Relaxed structures: amorphous Ge43As22Sb5Se30

A learned potential made each cell by melting and quenching, and DFT then relaxed it at 0 K.

A cell of the glass, with its volume free (As21Ge42Sb5Se29), relaxed in r2SCAN+rVV10:
97
Lattice="13.5381 0 0 0 13.5381 0 0 0 13.5381" pbc="T T T"
Se 3.679 8.141 0.048
As 6.613 5.992 0.101
Se 11.502 1.684 0.282
Ge 11.617 5.941 0.32
As 0.418 10.116 0.26
Se 8.304 10.391 0.408
Ge 10.25 13.227 0.464
Ge 2.726 4.058 0.715
Se 1.866 1.603 0.798
Se 10.718 8.155 0.835
As 7.931 0.367 0.872
Sb 0.634 6.372 0.864
Ge 5.313 3.977 0.993
Ge 13.313 12.171 1.391
Se 10.099 4.587 1.639
Ge 2.625 9.737 1.568
Se 4.719 13.376 1.705
Ge 12.889 8.561 1.893
Ge 7.379 7.263 2.18
Ge 6.804 9.778 2.174
As 11.078 11.816 2.324
Ge 4.581 11.102 2.423
As 6.849 2.836 2.66
Ge 1.385 1.093 3.117
Se 2.947 4.552 3.129
Ge 9.764 6.689 3.053
Se 1.269 12.247 3.306
Ge 5.185 1.245 3.586
Se 12.744 1.935 3.575
Se 2.832 8.32 3.581
Se 5.875 6.76 3.947
As 12.551 9.568 4.215
As 8.107 10.355 4.232
Ge 11.599 13.453 4.153
Ge 6.659 4.597 4.381
Se 9.458 1.011 4.476
Sb 3.055 2.479 4.635
Se 9.028 4.775 4.872
Se 0.578 5.911 4.861
Ge 4.655 11.401 4.929
Ge 0.943 8.283 5.012
Ge 8.051 12.7 5.101
As 10.543 8.45 5.295
As 5.774 13.511 5.591
Se 6.337 9.903 5.799
Se 5.469 4.107 6.387
Ge 12.723 12.585 6.374
Se 12.474 3.206 6.744
Ge 2.816 11.193 6.679
Se 1.523 13.29 6.719
Ge 13.047 5.48 6.918
Ge 9.069 5.781 7.068
As 6.87 2.341 7.199
Ge 9.167 12.044 7.236
As 11.195 7.02 7.299
As 1.587 9.078 7.265
Se 7.369 7.407 7.397
As 10.286 9.852 7.441
Ge 12.706 10.349 7.449
Sb 3.321 6.818 7.486
Sb 11.064 0.188 8.197
Se 2.694 2.838 8.188
Ge 8.592 3.744 8.336
Ge 10.934 2.854 8.6
As 0.944 6.418 8.741
Ge 4.977 1.771 8.86
Se 3.981 10.98 8.866
Se 7.556 11.628 8.962
Ge 1.034 1.211 9.337
Ge 6.854 6.987 9.729
Ge 1.952 4.496 9.814
As 4.302 7.363 9.941
Ge 13.259 10.812 9.891
Sb 10.249 7.858 10.324
Ge 4.903 12.966 10.33
As 7.627 4.717 10.389
Ge 5.43 3.647 10.459
Se 8.623 1.395 10.588
Ge 2.141 11.06 10.628
As 12.26 13.058 10.578
Ge 8.517 12.539 10.932
Se 2.564 0.085 11.021
Ge 11.516 2.997 11.102
Se 0.528 3.152 11.206
As 3.779 5.314 11.247
Se 7.93 8.443 11.348
Ge 2.408 8.548 11.551
As 10.702 5.449 11.659
Ge 12.311 9.247 11.744
As 0.314 7.105 11.786
As 10.641 11.771 11.948
Se 4.938 11.358 12.46
Se 5.581 2.319 12.551
Ge 8.012 2.19 12.778
Ge 7.088 12.152 12.877
Ge 8.638 4.666 12.969
Ge 13.508 0.424 13.149

A cell of the glass, with its volume free (As23Ge44Sb5Se31), relaxed in r2SCAN+rVV10:
103
Lattice="13.9053 0 0 0 13.9053 0 0 0 13.9053" pbc="T T T"
Se 12.836 5.934 0.129
Se 4.161 3.678 0.209
Ge 10.555 5.116 0.417
Sb 7.31 11.303 0.673
Ge 9.406 7.411 0.843
Ge 12.149 12.57 0.753
As 7.297 1.96 0.94
Ge 3.986 13.784 1.119
Ge 9.775 1.917 1.199
Ge 3.314 11.399 1.165
As 1.867 7.676 1.291
Ge 5.935 6.305 1.419
As 0.742 2.571 1.68
Ge 12.863 10.444 1.706
Ge 6.381 13.703 1.771
Ge 11.031 8.859 2.042
As 11.415 0.385 2.338
Ge 13.844 6.37 2.261
Se 10.403 3.89 2.489
Ge 2.736 1.432 2.568
Ge 4.295 3.308 2.559
Ge 3.813 6.996 2.662
As 7.729 7.504 2.686
Ge 2.262 9.743 2.678
Sb 6.91 3.77 2.886
As 7.161 9.89 2.955
Ge 0.804 4.289 3.421
Ge 9.511 10.3 3.407
Se 11.981 7.281 3.605
As 0.33 10.836 3.703
As 3.167 4.993 3.922
Sb 9.714 12.937 3.914
Se 6.06 13.677 4.132
Ge 13.765 0.964 4.33
Se 3.797 8.846 4.256
Se 2.261 0.391 4.609
Ge 6.674 2.02 4.874
Ge 13.795 8.697 5.037
Se 13.654 3.327 5.28
Se 6.598 6.078 5.516
Se 9.561 9.176 5.595
Se 8.928 1.783 5.764
Ge 11.201 12.303 6.063
Ge 4.435 5.025 6.225
Ge 11.949 9.912 6.378
Se 5.007 2.605 6.455
As 5.789 11.047 6.492
Se 10.815 4.891 6.731
Se 2.409 11.565 6.743
Se 12.933 13.876 6.671
Ge 8.2 10.616 7.151
As 3.378 7.862 7.396
Se 5.85 13.263 7.403
Ge 1.06 8.825 7.545
As 9.289 12.83 7.541
Ge 9.276 3.307 7.577
Ge 0.111 11.78 7.727
Se 13.43 6.857 7.871
Sb 7.135 6.637 7.992
Ge 3.988 10.188 8.048
Ge 9.894 6.602 8.129
As 2.133 4.51 8.324
Ge 11.441 8.555 8.441
Se 2.596 0.631 8.719
As 7.202 4.067 8.676
As 3.987 5.99 9.006
As 10.432 1.718 9.173
As 12.731 2.577 9.174
Se 8.817 9.52 9.238
Ge 4.696 13.344 9.508
Ge 0.504 5.688 9.723
Ge 9.709 11.74 9.695
Ge 0.859 13.112 9.728
Ge 2.594 2.757 9.986
Ge 0.722 9.325 10.026
As 4.313 11.074 10.337
Se 10.259 6.044 10.481
Se 4.806 3.114 10.749
Ge 8.418 4.593 10.735
As 12.228 9.092 10.754
As 11.863 11.562 10.93
Se 7.765 12.384 10.885
As 12.959 4.207 11.036
Ge 1.95 11.29 10.954
Sb 13.126 0.756 11.146
Se 5.403 8.038 11.089
As 9.312 2.351 11.301
Se 1.336 7.329 11.348
Ge 5.446 0.892 11.428
Ge 3.736 6.278 11.497
As 0.934 2.764 11.842
Ge 7.844 0.45 12.376
Se 3.483 0.187 12.685
Se 7.268 4.957 12.743
Se 8.602 8.652 12.895
Se 10.557 12.051 12.942
Ge 6.555 7.32 13.047
As 10.918 2.837 13.092
Ge 1.548 11.467 13.355
Se 13.87 9.685 13.59
Se 5.022 10.377 13.752
Ge 1.8 4.171 13.882
Se 0.317 13.502 13.88

A cell of the glass, with its volume free (As21Ge42Sb5Se29), relaxed in r2SCAN+rVV10:
97
Lattice="13.6676 0 0 0 13.6676 0 0 0 13.6676" pbc="T T T"
As 0.756 5.544 0.007
Ge 4.53 11.539 0.006
Se 13.099 1.775 0.125
Ge 9.69 7.36 0.142
Se 12.989 8.838 0.093
Se 10.488 4.817 0.387
As 3.201 2.208 0.838
Ge 0.124 10.938 0.771
Ge 6.3 8.237 0.968
Se 10.139 11.185 1.015
As 3.918 7.622 1.231
As 6.95 0.203 1.576
Se 6.465 4.026 1.708
Ge 12.537 5.531 1.718
Ge 3.629 9.963 1.732
As 12.022 12.364 1.825
As 4.61 13.173 1.984
Ge 12.578 2.983 2.191
Se 1.583 10.71 2.622
As 7.289 11.064 2.935
As 7.75 8.628 2.995
Sb 10.596 1.295 3.084
Ge 6.661 2.116 3.125
Ge 3.267 2.991 3.203
Se 0.957 1.966 3.325
Se 11.552 8.856 3.459
As 4.887 11.202 3.48
Sb 9.224 5.549 3.654
Se 3.627 5.189 3.982
Ge 12.029 11.124 4.011
Ge 8.791 2.966 4.165
As 4.666 1.373 4.444
Se 1.915 7.848 4.651
As 6.121 7.919 4.734
Sb 11.85 5.372 4.904
Ge 7.652 11.354 5.339
As 2.049 12.854 5.406
Ge 11.715 1.168 5.526
Ge 0.526 1.139 5.565
Ge 7.476 6.035 5.629
Ge 11.914 7.987 5.68
As 10.116 11.474 5.684
Ge 0.152 11.326 5.766
Ge 5.225 4.954 5.857
Ge 0.506 8.923 6.17
Ge 6.718 9.456 6.529
Se 6.769 13.202 6.495
Se 8.784 2.837 6.566
Ge 2.057 6.28 6.649
Sb 5.444 2.523 6.717
Ge 11.164 3.329 6.666
As 1.018 3.091 7.011
Ge 10.432 9.392 7.119
As 10.622 13.335 7.218
Se 4.414 6.497 7.423
Se 4.633 10.039 7.524
Ge 3.12 2.076 7.78
Ge 12.675 12.114 7.778
Ge 2.672 13.314 7.76
Ge 8.408 6.471 7.98
Ge 5.02 12.31 8.115
Se 1.274 8.13 8.237
Se 10.756 6.134 8.343
As 8.308 8.937 8.31
Se 11.875 10.157 8.891
Ge 0.051 1.915 8.968
Se 11.446 2.613 9.005
As 0.599 13.214 9.272
As 7.752 0.962 9.612
Se 7.306 5.228 9.68
Se 1.054 5.248 9.818
Se 3.639 2.565 10.069
Ge 10.114 0.068 10.182
Ge 6.417 12.64 10.203
Ge 1.397 3.086 10.718
Sb 1.497 10.498 10.679
Ge 10.568 5.685 10.793
Ge 7.406 10.265 10.774
Ge 6.381 7.223 10.882
Se 9.619 11.381 11.119
Se 4.194 6.143 11.255
Se 3.923 9.923 11.449
Ge 13.179 6.015 11.501
Se 10.065 7.946 11.477
As 7.952 2.299 11.667
Ge 0.673 8.225 11.905
Se 4.766 13.431 11.911
Ge 11.488 3.388 12.182
Ge 3.116 7.81 12.522
As 9.972 1.303 12.579
Se 1.051 12.184 12.653
Ge 6.251 1.35 13.144
Ge 8.846 12.67 13.146
Ge 1.29 3.233 13.235
Se 7.298 6.534 13.302
As 5.042 3.475 13.514
Se 6.735 10.419 13.481

A cell of the glass, with its volume free (As23Ge44Sb5Se31), relaxed in r2SCAN+rVV10:
103
Lattice="13.9067 0 0 0 13.9067 0 0 0 13.9067" pbc="T T T"
As 1.461 1.825 0.077
Se 12.048 11.412 0.226
Se 9.574 1.224 0.268
Ge 0.319 12.395 0.313
Ge 3.518 0.468 0.446
Ge 3.245 9.225 0.407
Se 3.718 5.046 0.474
Ge 6.404 1.872 0.999
Se 1.239 8.262 1.241
Sb 9.11 12.835 1.316
Ge 7.851 3.833 1.58
Se 6.599 13.454 1.649
As 10.032 6.595 1.727
Ge 12.158 2.856 1.826
Ge 12.318 7.512 1.88
Se 4.319 2.216 2.079
Se 6.248 5.488 2.236
Ge 11.894 10.022 2.203
As 7.758 9.605 2.299
Ge 10.142 4.235 2.433
Ge 3.73 10.35 2.601
As 3.223 12.79 2.647
As 0.758 13.023 2.654
Ge 8.656 7.643 3.506
Ge 9.8 10.521 3.56
Ge 13.782 10.877 3.561
Ge 5.854 9.876 3.856
Ge 12.702 4.406 3.95
Se 2.17 3.81 4.134
As 1.848 7.084 4.1
Se 13.252 6.918 4.205
Ge 1.93 9.615 4.156
Se 7.283 1.988 4.5
As 7.036 6.04 4.453
As 5.067 7.554 4.506
Se 10.421 4.394 4.792
Se 10.238 8.575 5.01
Sb 6.403 12.182 5.104
Se 10.731 0.573 5.188
Sb 3.715 13.183 5.318
Ge 10.461 12.066 5.495
Ge 5.188 1.87 5.648
Ge 4.098 4.178 5.609
Ge 0.38 3.663 5.715
Se 12.785 11.367 5.69
Ge 8.805 1.483 6.295
Ge 2.599 10.837 6.278
Se 0.356 1.416 6.497
As 1.966 7.369 6.593
As 4.465 7.279 6.879
As 8.085 9.654 7.424
Ge 1.278 5.167 7.495
Se 7.59 5.349 7.487
Ge 4.397 9.707 7.513
As 6.272 11.294 7.606
Ge 7.685 13.699 7.732
Se 11.343 4.145 7.764
Se 5.711 1.303 7.905
As 9.761 11.484 7.917
Ge 8.932 3.402 7.975
Se 3.175 3.773 7.976
Se 12.274 8.09 7.96
Sb 0.914 11.618 8.21
Ge 1.912 1.564 8.402
Ge 11.939 1.94 8.919
As 1.511 9.137 9.247
Ge 11.204 9.845 9.214
Ge 11.876 6.075 9.254
As 3.217 12.399 9.444
Ge 0.21 5.145 9.747
Ge 7.642 6.338 9.689
As 7.346 8.855 9.708
As 3.753 9.979 9.889
Se 0.187 2.73 10.044
As 8.023 0.365 10.116
Ge 8.341 2.842 10.384
Se 12.661 11.22 10.625
As 9.929 6.292 10.687
Ge 9.577 8.735 10.728
Sb 10.028 12.823 10.879
Ge 5.782 13.328 10.871
Se 10.753 2.71 11.036
Se 3.119 6.964 11.065
Se 4.305 2.725 11.242
Ge 0.36 9.581 11.346
Ge 6.488 5.343 11.837
Ge 1.376 5.54 11.893
As 2.781 12.809 11.904
Se 12.713 7.954 12.147
Se 6.365 11.39 12.212
As 0.59 0.143 12.33
Ge 11.376 0.764 12.514
As 5.365 1.17 12.711
Ge 2.636 3.602 12.742
Ge 8.65 11.613 12.808
Se 6.453 7.615 12.887
Se 9.469 9.357 13.028
As 1.813 10.815 12.965
Se 8.497 4.333 13.163
Ge 10.578 5.76 13.198
Ge 4.183 7.156 13.201
Se 12.681 4.092 13.666
Ge 13.89 6.569 13.817

A cell of the glass, with its volume free (As21Ge42Sb5Se29), relaxed in r2SCAN+rVV10:
97
Lattice="13.6377 0 0 0 13.6377 0 0 0 13.6377" pbc="T T T"
Ge 0.804 3.094 0.191
Ge 5.338 11.841 0.34
As 0.586 0.61 0.378
Se 2.32 7.738 0.734
As 11.765 1.12 0.766
Ge 9.467 6.798 0.942
Sb 7.466 10.25 0.861
Ge 13.248 5.128 1.027
Ge 11.144 12.379 1.089
Ge 8.709 12.63 1.063
Ge 6.201 4.496 1.354
Se 13.39 10.143 1.503
As 10.92 4.987 1.826
Ge 4.666 0.072 1.972
Se 7.31 6.637 1.995
As 7.981 2.681 2.063
Se 10.106 8.886 2.136
Ge 7.141 0.389 2.409
Ge 1.508 6.218 2.422
Sb 3.851 10.124 2.388
Se 1.432 0.079 2.541
Ge 1.46 11.292 2.651
Ge 10.399 2.443 2.78
Se 4.855 3.805 3.286
Se 11.604 12.226 3.522
Ge 12.286 9.539 3.647
Ge 3.369 5.466 4.023
As 11.718 5.848 4.016
Ge 8.381 8.536 4.012
Se 4.493 12.111 3.998
Se 0.722 7.651 4.222
Ge 10.102 0.358 4.333
Se 13.288 2.225 4.347
Ge 6.959 11.088 4.453
Ge 2.721 8.983 4.585
Ge 11.389 3.592 4.832
Se 7.7 13.602 4.767
As 4.676 7.428 4.977
As 0.996 10.814 5.044
Ge 9.783 6.816 5.161
Se 8.022 5.135 5.25
Se 9.562 10.344 5.452
Se 2.11 4.346 5.709
Ge 13.228 0.885 6.343
As 3.216 1.001 6.302
Ge 1.501 12.858 6.33
Sb 9.407 2.887 6.353
Se 5.826 3.123 6.6
Se 10.875 0.433 6.674
Se 6.149 10.577 6.748
Ge 6.738 5.237 7.318
Ge 11.594 11.145 7.326
As 4.861 6.947 7.362
Ge 10.497 7.108 7.486
Ge 8.35 10.12 7.501
Ge 3.081 5.239 7.69
As 12.36 8.705 7.7
As 4.651 13.623 8.146
Se 13.474 2.414 8.169
Se 2.789 9.802 8.324
Ge 2.136 1.832 8.408
Se 8.458 7.929 8.425
Se 1.025 6.297 8.495
Ge 1.585 11.929 8.6
Ge 5.349 2.315 8.773
As 9.599 11.752 8.836
As 10.62 5.03 8.952
Se 12.993 12.14 9.298
Ge 8.167 4.766 9.408
As 3.383 3.631 9.54
Ge 1.861 8.137 9.736
As 2.845 13.582 9.871
As 7.496 2.45 9.993
Ge 11.972 8.763 10.07
As 5.313 11.54 10.356
As 6.511 9.377 10.474
Ge 11.267 6.54 10.844
Ge 10.373 10.554 10.83
Se 3.713 7.097 10.992
Se 7.321 6.064 11.29
Se 0.398 9.073 11.34
Se 13.581 3.27 11.573
Sb 11.173 1.054 11.754
As 6.254 3.286 11.997
Ge 8.404 9.628 12.008
Ge 9.23 7.253 12.141
Ge 6.249 13.054 12.06
Se 4.816 1.355 12.204
Ge 13.305 5.638 12.168
As 3.744 11.007 12.234
Sb 12.227 11.922 12.175
As 8.613 0.16 12.546
Se 10.035 3.746 12.534
Ge 5.072 8.83 12.523
Ge 2.131 6.131 12.595
Ge 8.216 2.492 13.27
Se 3.003 4.111 13.62

A cell of the glass, with its volume free (As23Ge44Sb5Se31), relaxed in r2SCAN+rVV10:
103
Lattice="13.7791 0 0 0 13.7791 0 0 0 13.7791" pbc="T T T"
Ge 10.682 9.089 0.032
Sb 0.032 1.3 0.086
Ge 3.55 3.74 0.103
As 0.16 10.489 0.137
Ge 6.057 10.483 0.125
Se 8.768 7.703 0.571
As 10.191 11.397 0.851
Ge 5.298 2.228 1
As 12.847 8.501 1.08
Se 1.631 3.318 1.473
Ge 0.485 5.47 1.602
As 5.566 6.64 1.605
Se 3.674 0.691 1.994
Se 8.292 0.181 2.236
Ge 5.574 9.12 2.192
Ge 1.153 11.825 2.192
Se 12.394 4.252 2.539
Ge 10.391 1.544 2.71
Ge 7.144 2.16 2.695
As 1.836 7.157 2.851
Se 8.934 3.733 2.973
Se 12.967 13.27 3.01
Sb 3.899 5.469 3.377
Se 7.653 9.055 3.379
Se 6.214 12.064 3.573
As 4.243 10.591 3.82
Se 0.762 10.138 4.025
Se 10.512 10.384 3.959
As 11.9 6.98 4.425
Ge 12.599 11.399 4.432
Ge 2.558 13.048 4.42
Ge 7.545 6.54 4.516
Se 5.91 2.243 4.708
Se 2.036 1.678 4.784
Ge 5.031 13.765 4.84
Ge 12.84 3.591 4.884
Ge 0.578 6.945 5.005
Se 10.462 0.727 5.094
As 5.097 6.723 5.449
Ge 13.22 1.17 5.485
Ge 8.766 4.418 5.52
Se 1.113 4.671 5.569
Ge 7.393 10.251 5.589
Ge 10.817 8.743 5.717
Ge 11.235 5.133 5.958
As 4.905 9.508 6.017
Se 8.611 7.91 6.402
Ge 9.024 2.078 6.457
Se 12.332 11.921 6.83
As 1.701 8.172 6.864
As 2.289 12.575 6.955
As 4.427 5.082 7.218
Sb 2.681 1.447 7.33
Se 5.713 13.676 7.266
Ge 4.444 11.509 7.534
Ge 8.09 0.268 7.891
Ge 11.42 9.821 7.87
Ge 12.527 5.799 8.033
Ge 9.358 11.783 8.006
Ge 13.333 8.185 8.052
Se 10.654 2.559 8.212
Sb 0.004 1.708 8.283
Ge 2.423 6.198 8.287
Ge 0.305 12.622 8.458
Se 8.066 4.937 8.6
Ge 0.707 4.38 8.702
Se 6.2 8.298 8.689
Ge 5.844 5.981 9.007
Se 7.471 11.244 9.48
Ge 9.062 3.037 9.928
Se 3.983 11.322 9.884
Sb 9.385 7.065 9.951
Se 10.697 13.033 9.953
As 7.372 1.262 10.054
Se 11.524 5.691 10.213
Se 4.347 3.31 10.26
Ge 2.562 7.661 10.442
As 0.271 8.633 10.363
Ge 4.667 9.075 10.419
As 0.508 11.08 10.417
Ge 11.94 11.324 11.145
As 0.61 4.221 11.313
As 10.622 9.193 11.336
As 12.987 2.21 11.389
Ge 5.272 5.302 11.358
Ge 8.269 10.083 11.384
Ge 8.824 13.701 11.547
Ge 2.613 2.842 11.813
Ge 10.725 3.126 11.826
As 1.931 0.476 12.125
As 6.346 8.673 12.188
Se 7.226 4.392 12.473
Ge 8.888 6.143 12.519
Se 5.826 0.754 12.945
As 2.222 7.656 12.93
Ge 8.25 11.79 13.111
Se 9.901 1.302 13.157
As 13.698 6.632 13.241
Se 10.676 4.878 13.444
As 12.207 12.191 13.425
Ge 4.039 6.11 13.482
Se 3.748 11.15 13.486
Ge 3.776 13.519 13.579
